Relaxed surfaces of CdTi2O5 (Cmcm)

Miller indices refer to the conventional cell with roughly a = 3.8 Å, b = 10.1 Å, c = 10.3 Å. A slab's termination, or an adsorbate's site, needn't be the most stable one. Unless it was free, the lattice is the bulk crystal's, which may come from another functional.

A (111) slab (8 Cd, 40 O and 16 Ti atoms), relaxed in r2SCAN:
64
Lattice="5.4256 0 0 1.2474 11.1389 0 0 0 27.4701" pbc="T T F"
O 4.373 4.882 6.835
Cd 2.962 6.246 7.559
O 1.475 9.012 7.712
Ti 5.577 4.612 8.075
O 3.995 8.049 8.074
O 1.338 3.18 8.229
O 1.016 6.273 8.434
Ti 2.904 9.664 8.73
Ti 5.62 8.362 8.898
O 1.324 0.395 8.997
O 4.747 9.943 9.327
O 4.724 4.408 9.631
Ti 1.719 2.145 9.683
O 3.486 1.94 10.028
O 1.947 9.084 10.135
Cd 4.802 0.23 10.187
Cd 1.063 5.65 10.733
O 5.298 7.619 10.748
O 2.265 3.892 10.87
Ti 3.946 3.516 11.134
O 0.538 1.983 11.196
O 2.547 6.928 11.63
O 4.657 5.22 12.04
Ti 1.763 8.696 12.016
Ti 4.247 7.106 12.257
O 6.611 10.647 12.262
O 3.375 8.894 12.721
O 4.06 2.644 12.873
Ti 0.449 1.32 13.043
O 5.934 8.059 13.239
O 2.094 0.72 13.538
Cd 4.798 10.292 13.456
O 1.272 2.89 13.932
Cd 5.242 4.458 14.014
O 4.106 6.691 14.231
Ti 2.918 2.29 14.427
O 4.732 0.966 14.597
O 1.239 5.855 14.749
O 3.429 4.102 15.208
Ti 5.793 7.643 15.213
O 5.383 9.53 15.43
Ti 2.851 6.053 15.454
O 2.067 7.821 15.84
Ti 4.846 0.094 16.336
O 2.828 1.627 16.274
O 2.349 10.858 16.6
O 4.742 7.131 16.722
Cd 3.551 9.099 16.737
Cd 3.99 3.38 17.283
O 2.667 5.665 17.335
O 5.306 1.67 17.442
Ti 1.647 1.465 17.787
O 5.316 10.341 17.839
O 5.293 4.806 18.143
O 2.043 3.215 18.473
Ti 4.42 6.388 18.572
Ti 1.71 5.086 18.741
O 3.598 8.477 19.036
O 2.028 0.43 19.242
O 6.045 6.701 19.396
Ti 4.462 10.137 19.395
O 3.14 5.737 19.758
Cd 1.652 8.503 19.911
O 5.667 9.868 20.636

A (110) slab (6 Cd, 30 O and 12 Ti atoms), relaxed in r2SCAN with the first 16 atoms held:
48
Lattice="5.4256 0 0 0 10.5875 0 0 0 23.811" pbc="T T F"
O 5.32 5.854 10.811
O 5.32 10.028 10.811
Cd 1.098 7.941 11.245
O 1.151 2.647 11.264
Ti 1.701 0.701 11.462
Ti 1.701 4.592 11.462
O 2.504 6.396 11.752
O 2.504 9.485 11.752
O 3.357 1.102 12.059
O 3.357 4.191 12.059
Ti 4.16 5.995 12.349
Ti 4.16 9.886 12.349
O 4.711 7.941 12.547
Cd 4.763 2.647 12.566
O 0.541 0.56 13
O 0.541 4.734 13
O 1.325 5.753 7.447
O 1.325 10.128 7.447
O 2.426 2.647 7.658
Cd 2.33 7.941 7.681
O 3.815 6.35 7.928
O 3.815 9.531 7.928
Ti 2.813 0.751 8.067
Ti 2.813 4.543 8.067
O 4.56 1.071 8.64
O 4.56 4.222 8.64
Ti 5.413 5.988 8.751
Ti 5.413 9.893 8.751
O 0.511 7.941 9.028
Cd 0.512 2.647 9.083
O 1.87 0.674 9.578
O 1.87 4.62 9.578
O 3.991 5.968 14.233
O 3.991 9.913 14.233
Cd 5.35 7.941 14.729
O 5.35 2.647 14.783
Ti 0.448 0.694 15.06
Ti 0.448 4.599 15.06
O 1.302 6.365 15.171
O 1.302 9.516 15.171
Ti 3.049 6.045 15.744
Ti 3.049 9.836 15.744
O 2.047 1.056 15.883
O 2.047 4.237 15.883
Cd 3.532 2.647 16.13
O 3.436 7.941 16.153
O 4.536 0.46 16.364
O 4.536 4.834 16.364
